Relaxed structures from a DFT study of Zn on Hf's site near the interface of amorphous HfO2 on amorphous In3GaZn2O8

They can include metastable forms and reference structures, such as a clean host or a free molecule. Learned potentials proposed many of the starting structures, and made any amorphous part.

A periodic cell (Ga20Hf79In60O320Zn41, charge -2), relaxed in HSE06:
520
Lattice="11 11 0 -11 11 0 0 0 26.6804" pbc="T T T"
O -5.794 14.336 0.041
In 1.705 20.221 0.246
O 4.307 5.873 0.346
In 1.684 9.272 0.266
O 4.302 16.765 0.32
O -5.959 10.961 0.511
O 5.011 11.069 0.558
Ga 0.84 4.085 0.743
O -7.539 8.272 0.723
O 3.444 8.335 0.737
Ga 0.827 15.064 0.767
In -1.347 1.829 0.943
O -0.494 5.4 0.924
O -0.529 16.368 0.88
In -1.406 12.825 0.956
O 0.374 7.807 1.126
Zn -6.006 12.771 1.129
Zn 5.025 12.921 1.116
O 0.409 18.762 1.104
O -3.98 5.299 1.421
Zn -4.112 7.384 1.406
Zn 6.917 7.445 1.411
O -3.957 16.381 1.397
O -3.605 9.637 1.482
O 7.424 9.673 1.45
O -2.161 7.341 1.58
O -2.123 18.382 1.641
In -1.412 9.391 1.788
In -1.398 20.411 1.791
O 0.595 2.591 1.902
O 0.684 10.228 1.915
In -9.128 11.923 1.928
O 0.684 21.197 1.887
O 1.925 5.072 1.972
In -6.16 9.49 1.971
In 4.835 9.542 1.958
In 1.878 11.957 1.977
O 0.584 13.606 1.954
Zn -5.241 15.1 1.993
O 1.922 16.064 1.973
In 3.637 6.567 2.137
In 3.64 17.517 2.102
Zn 7.2 11.437 2.225
Zn -3.806 11.414 2.26
In -2.116 5.265 2.352
Ga 0.706 6.462 2.391
Zn 5.923 15.142 2.447
In -2.132 16.262 2.352
Ga 0.715 17.458 2.393
O -1.783 11.4 2.473
O 9.226 11.423 2.482
O -7.485 13.117 2.46
O 3.541 13.166 2.458
O -4.588 13.261 2.464
O 6.433 13.298 2.513
O -1.83 3.211 2.78
O -5.635 7.602 2.762
O 5.369 7.657 2.762
O -1.864 14.203 2.777
O -7.906 10.387 2.925
O 3.095 10.423 2.952
Zn 3.047 3.827 3.263
O 4.638 5.016 3.328
O 2.077 7.366 3.278
Zn 3 14.826 3.292
O 2.099 18.346 3.277
O -5.257 10.692 3.549
O 5.769 10.727 3.537
O 4.587 16.035 3.452
O -0.507 16.938 3.649
O -0.525 5.977 3.659
In 1.499 9.262 3.696
In 1.51 20.239 3.693
O -0.778 9.111 3.888
Zn -6.821 11.819 3.861
Zn 4.209 11.852 3.856
Zn -3.353 13.476 3.932
O -0.743 20.107 3.895
In 0.008 3.356 3.995
Zn 7.756 13.425 3.967
In -0.026 14.372 4.004
O -3.123 5.626 4.242
O 0.646 1.281 4.312
O 0.637 12.287 4.313
O -3.086 16.637 4.261
In -1.097 11.14 4.512
In 9.922 11.125 4.52
In 5.784 6.525 4.602
In -1.78 18.391 4.643
O 1.858 3.99 4.747
In -5.255 6.578 4.667
In -1.794 7.395 4.66
O 1.831 14.986 4.781
O -3.751 8.097 4.883
O 7.262 8.093 4.856
O -3.032 11.692 4.931
O 7.993 11.677 4.954
In -4.388 9.945 5.319
In 6.607 9.928 5.302
O -7.548 12.301 5.526
O 3.448 12.319 5.513
O -1.194 3.681 5.637
O 3.819 6.887 5.642
O -9.175 9.301 5.746
O 1.819 9.284 5.742
O -3.941 14.102 5.69
O 7.061 14.092 5.687
O -1.197 14.685 5.662
O 3.809 17.907 5.682
Ga -2.914 4.649 5.85
Ga -2.906 15.653 5.862
In 2.593 5.255 6.214
In 2.588 16.258 6.229
O -6.277 9.705 6.335
O 4.711 9.704 6.305
In -9.49 12.087 6.257
In 1.503 12.113 6.252
O -4.695 16.515 6.343
O -4.695 5.511 6.355
O -1.121 7.903 6.545
Ga 3.334 8.448 6.489
Ga -7.671 8.471 6.519
O -0.383 11.022 6.525
O 10.625 11.01 6.531
O -1.111 18.889 6.539
Ga -6.754 11.399 6.936
Ga 4.235 11.395 6.913
In -3.382 12.429 6.938
Zn -5.497 14.598 6.876
Zn 5.501 14.593 6.883
Zn 0.286 9.161 6.966
In 7.603 12.412 6.956
Zn 0.288 20.149 6.972
O 7.4 10.348 7.197
O -3.574 10.365 7.202
O -5.441 12.571 7.404
O 5.544 12.567 7.4
O 3.827 4.256 7.493
O -2.198 5.291 7.454
O 1.014 5.49 7.481
O 3.828 15.264 7.503
O -2.205 16.289 7.475
O 1.01 16.497 7.494
In -0.433 3.952 7.66
In -0.434 14.958 7.677
O 0.837 2.226 7.917
Ga -1.863 7.024 7.936
O -8.28 11.268 7.926
O 2.713 11.273 7.91
O 0.836 13.233 7.924
Ga -1.855 18.024 7.939
O -1.934 2.294 8.063
O -1.935 13.299 8.074
Zn -4.648 6.048 8.174
O 2.811 8.094 8.228
Zn -4.636 17.049 8.164
O 2.804 19.101 8.25
In -0.713 11.567 8.572
In 10.291 11.564 8.569
O -3.471 7.546 8.736
O 7.536 7.542 8.737
O -4.67 15.077 8.812
O 6.325 15.076 8.815
O 0.463 9.751 8.855
O 0.46 20.747 8.861
Zn 1.471 6.708 8.969
Zn 1.468 17.71 8.983
In 7.017 9.64 9.083
In -3.971 9.656 9.085
O -0.598 7.003 9.278
O -0.594 18.005 9.288
Zn -5.572 12.324 9.421
Zn 5.413 12.312 9.419
Zn -8.877 12.914 9.359
Zn 2.121 12.914 9.361
In 4.302 4.459 9.539
In -8.401 9.768 9.538
In 2.605 9.767 9.517
O -5.975 10.392 9.573
O 5.004 10.381 9.569
In 4.296 15.459 9.553
In -2.983 3.349 9.743
O -1.97 10.037 9.735
O 9.022 10.032 9.729
O 7.283 12.249 9.721
O -3.709 12.257 9.745
O -0.97 4.217 9.783
O -5.739 6.413 9.832
O 5.267 6.41 9.826
In -2.984 14.352 9.759
O -0.971 15.222 9.799
O -7.021 13.448 9.884
O 3.975 13.447 9.886
O 2.656 5.642 10.242
Ga -0.505 8.788 10.252
O 2.649 16.647 10.252
Ga -0.511 19.789 10.259
O -0.584 1.183 10.521
O -0.583 12.193 10.524
O 1.315 8.021 10.694
O -8.695 11.434 10.745
O 2.308 11.43 10.738
O 1.319 19.034 10.713
Ga -1.202 5.891 10.768
Ga -1.206 16.891 10.783
In -3.999 7.047 10.984
In 6.997 7.036 10.999
In 3.774 7.162 11.133
O 6.625 9.052 11.145
In 3.767 18.169 11.144
O 1.643 2.953 11.174
O -2.992 5.26 11.154
O -4.35 9.066 11.158
In 8.511 11.57 11.247
O 1.644 13.955 11.187
O -2.995 16.255 11.176
O -1.837 7.652 11.316
In -2.48 11.577 11.263
O -1.84 18.654 11.317
O -7.42 9.141 11.524
O 3.559 9.13 11.525
Ga -5.831 10.126 11.542
Ga 5.15 10.116 11.538
In -0.394 3.015 11.582
In -0.394 14.02 11.598
O -2.491 2.696 11.762
O -2.489 13.702 11.784
Zn -10.249 11.374 11.858
Zn 0.755 11.38 11.854
In -7.44 12.912 11.92
In 3.551 12.914 11.924
O 4.043 4.057 12.112
In 2.029 4.769 12.101
O -0.2 9.679 12.072
O 4.04 15.066 12.101
In 2.022 15.774 12.116
O -0.21 20.677 12.085
O -0.129 5.219 12.155
O -5.577 11.883 12.22
O 5.413 11.878 12.205
O -0.134 16.223 12.174
O -5.588 6.75 12.539
O 5.392 6.735 12.543
In 1.324 8.318 12.769
In 1.309 19.31 12.789
Zn -2.943 4.208 12.9
Zn -2.95 15.204 12.934
O -2.929 10.695 13.04
O 8.045 10.677 13.013
In -1.876 8.791 13.076
O 2.61 17.594 13.145
In -1.889 19.783 13.082
O -0.17 1.517 13.16
O 2.59 6.585 13.152
O -0.168 12.512 13.163
Ga 4.969 5.084 13.284
Ga 4.974 16.097 13.264
O -8.375 12.011 13.56
O 2.616 12.013 13.567
O -5.784 9.863 13.669
O 5.204 9.855 13.653
O -0.298 7.485 13.843
O -4.61 15.097 13.821
O 6.398 15.101 13.778
O 1.238 3.929 13.945
O -0.31 18.48 13.86
Zn 5.875 8.047 13.978
Zn -5.117 8.054 13.976
O 1.224 14.929 13.957
O -3.276 18.675 14.04
O -3.26 7.731 14.087
Hf -4.638 11.431 14.232
Hf 6.356 11.424 14.205
Zn -7.614 10.375 14.335
Zn 3.378 10.375 14.339
O -1.79 4.587 14.409
Hf -0.022 5.577 14.364
O -1.807 15.59 14.449
Hf -0.036 16.572 14.398
O -8.753 8.771 14.632
O 2.241 8.774 14.625
Hf 1.206 2.03 14.696
Zn -1.212 11.745 14.709
Zn 9.801 11.742 14.716
Hf 1.192 13.03 14.712
O 4.316 5.313 15.013
O 4.328 16.311 14.997
O -5.778 12.938 15.115
O 5.216 12.944 15.075
Hf 3.131 7.011 15.337
Hf 3.141 18.008 15.345
O -10.485 10.965 15.377
O 0.495 10.961 15.398
O -2.927 11.485 15.401
O 8.074 11.468 15.372
Zn -2.7 6.735 15.58
Zn -2.718 17.715 15.571
O -0.541 2.446 15.666
O -6.09 7.985 15.664
O 4.885 7.997 15.66
O -0.56 13.445 15.669
O 1.486 5.922 15.808
Hf -5.168 14.92 15.806
Hf 5.844 14.912 15.76
O 1.491 16.93 15.809
O -0.984 5.957 16.24
O -5.131 10.777 16.194
O 5.848 10.785 16.16
O -8.534 13.386 16.244
O 2.471 13.409 16.244
O -7.863 10.737 16.279
O 3.118 10.741 16.287
O -0.993 16.954 16.277
Hf -1.724 3.874 16.442
O -4.042 5.471 16.382
O -3.512 13.833 16.419
O 7.506 13.826 16.364
O -4.054 16.482 16.41
Hf -1.724 14.876 16.502
Hf 1.377 9.747 16.69
Hf -9.616 9.756 16.682
Hf 4.35 12.243 16.842
Hf -6.643 12.222 16.875
O 7.637 8.018 16.975
O -3.346 7.959 17.058
O 2.474 7.844 17.238
Hf -5.18 8.944 17.2
Hf 5.811 8.964 17.185
O 2.526 18.862 17.24
Hf 7.804 11.943 17.311
Hf -3.201 11.953 17.342
O 4.723 14.396 17.331
O -0.174 19.33 17.343
O -0.207 8.302 17.374
O -6.343 14.399 17.352
O 0.163 4.133 17.597
Hf 0.654 6.428 17.638
O 9.488 10.741 17.642
O 0.13 15.085 17.613
O -1.521 10.721 17.682
Hf 0.671 17.451 17.666
Hf 2.053 3.33 17.931
Hf 1.988 14.335 17.938
O -1.744 2.122 18.235
O -2.351 4.684 18.211
Hf -3.913 6.038 18.349
Hf -1.95 8.839 18.347
O 5.964 12.288 18.314
O -1.753 13.12 18.275
O -2.401 15.677 18.276
Hf -1.951 19.834 18.302
O -5.679 7.402 18.425
O 5.306 7.436 18.424
O -5.027 12.295 18.36
Hf -3.919 17.075 18.382
O -6.497 9.911 18.522
O 4.492 9.929 18.532
O -3.773 10.034 18.522
O 7.228 10.061 18.49
O -9.687 10.709 18.461
O 1.297 10.654 18.484
O 2.19 5.214 18.71
O -7.619 12.886 18.697
O 3.394 12.916 18.676
O 2.225 16.199 18.684
O 0.919 2.165 19.136
O 0.947 13.089 19.14
Hf -0.495 0.584 19.224
Hf -0.51 11.616 19.247
O 5.994 15.825 19.336
O -5.069 15.872 19.318
Hf -0.929 3.7 19.433
Hf -7.388 8.152 19.379
Hf 3.636 8.178 19.415
Hf 5.259 14.005 19.438
O -0.243 16.863 19.415
O -2.667 18.3 19.401
O -0.308 5.903 19.501
O -2.649 7.213 19.496
Hf -5.717 14.039 19.495
Hf -1.003 14.783 19.538
O 1.512 7.753 19.744
O 1.513 18.745 19.67
O -0.981 9.509 20.003
Hf -5.106 10.689 20.033
Hf 5.915 10.703 20.024
O -0.956 20.556 19.951
Hf -8.483 11.681 20.111
Hf 2.515 11.687 20.067
O 6.842 13.453 20.512
Hf 1.526 5.812 20.634
O -4.142 13.599 20.573
Hf 1.483 16.799 20.633
O -1.15 1.964 20.695
O -2.272 4.518 20.73
O 3.609 6.592 20.68
O -8.278 9.705 20.73
O -6.447 12.049 20.75
O 4.541 12.04 20.72
O -1.147 12.976 20.729
O 3.609 17.593 20.666
O 2.723 9.732 20.758
O -5.921 9.029 20.904
O 5.067 9.035 20.906
O -2.155 15.629 20.921
O 0.502 4.014 21.028
O -10.34 11.207 20.999
O 0.647 11.201 21.007
O 0.584 14.961 21.005
Zn -1.685 17.536 20.968
Hf -1.702 6.364 21.137
O 4.314 14.686 21.145
Hf 0.709 9.098 21.188
O -6.738 14.703 21.168
Hf 0.691 20.039 21.166
O 7.342 10.599 21.362
O -3.67 10.659 21.376
O -8.671 12.929 21.74
O 2.338 12.897 21.724
O 0.159 18.022 21.834
O 0.1 7.006 21.874
Hf -3.508 3.508 21.996
Hf 0.344 2.154 22.065
O -2.971 7.616 22.096
Hf 0.362 13.151 22.074
Hf -3.437 14.651 22.087
Hf 4.351 5.492 22.247
Hf 4.369 16.488 22.214
O -2.861 18.556 22.18
O -4.668 16.294 22.316
O -4.603 5.214 22.386
O 2.22 5.641 22.545
O 2.253 16.63 22.534
Hf -7.099 9.124 22.589
Hf 3.902 9.159 22.604
Hf 8.243 9.469 22.637
Hf 4.178 13.145 22.648
Hf -2.799 9.53 22.66
Hf -6.806 13.163 22.675
O 1.96 8.574 22.827
O -0.786 9.406 22.792
O 1.971 19.573 22.822
O -0.739 20.436 22.791
O -2.158 5.372 23.078
O -6.793 11.023 23.117
O 4.241 11.043 23.133
O -2.096 2.631 23.27
O -6.19 7.362 23.27
O 4.787 7.404 23.3
O -4.787 13.427 23.34
O 6.214 13.364 23.258
O -2.06 13.549 23.346
O -2.492 16.108 23.456
O 4.035 15.039 23.624
O 0.624 0.702 23.72
O 4.027 4.05 23.673
O 0.619 11.652 23.74
Hf -3.799 17.624 23.745
O 0.432 3.261 23.808
Hf -3.765 6.593 23.795
Hf 1.341 6.883 23.829
O 0.488 14.222 23.826
Hf 1.283 17.87 23.759
O 7.238 8.715 24.241
O 8.632 10.918 24.248
O -3.742 8.651 24.253
O -2.398 10.889 24.259
Hf -1.279 4.217 24.535
O -7.756 12.818 24.584
O 3.232 12.828 24.573
Hf -1.23 15.091 24.586
Hf -0.5 10.243 24.686
Hf -3.445 12.696 24.693
Hf 7.557 12.702 24.666
Hf -0.471 21.271 24.673
O -7.268 9.182 24.839
O -0.172 16.92 24.846
O -0.081 5.923 24.905
O 3.71 9.236 24.863
O -4.873 11.203 24.945
O -5.261 5.792 25.003
O 5.698 5.783 25.011
O 2.8 6.33 25.049
O 6.144 11.227 24.974
O 2.77 17.307 25.021
Hf 1.192 1.932 25.25
O 0.575 8.511 25.247
Hf -6.879 11.089 25.249
O 0.578 19.507 25.225
Hf 4.143 11.135 25.285
Hf 1.203 12.851 25.288
O -2.954 3.51 25.48
O -2.606 6.266 25.482
Hf 3.894 4.403 25.646
Hf -6.545 7.372 25.579
Hf 4.474 7.437 25.602
Hf 3.826 15.336 25.586
O -2.727 17.484 25.603
O -2.891 14.417 25.662
Hf 7.325 9.892 26.04
Hf -3.727 9.877 26.075
O -0.131 0.608 26.183
O -0.396 3.149 26.201
O -1.724 9.134 26.222
O -0.155 11.531 26.207
O -0.356 14.055 26.237
Zn -4.001 15.899 26.208
O -1.672 20.19 26.229
O 2.176 3.554 26.261
Zn -4.251 4.677 26.296
O 2.165 14.498 26.301
Hf -0.997 18.119 26.348
Hf -0.993 7.11 26.361
O 5.253 14.206 26.405
O -4.976 8.278 26.544
O -8.614 11.279 26.511
O 2.372 11.326 26.524
O 6.017 8.357 26.551
O 7.966 11.977 26.637
O -3.058 11.893 26.651
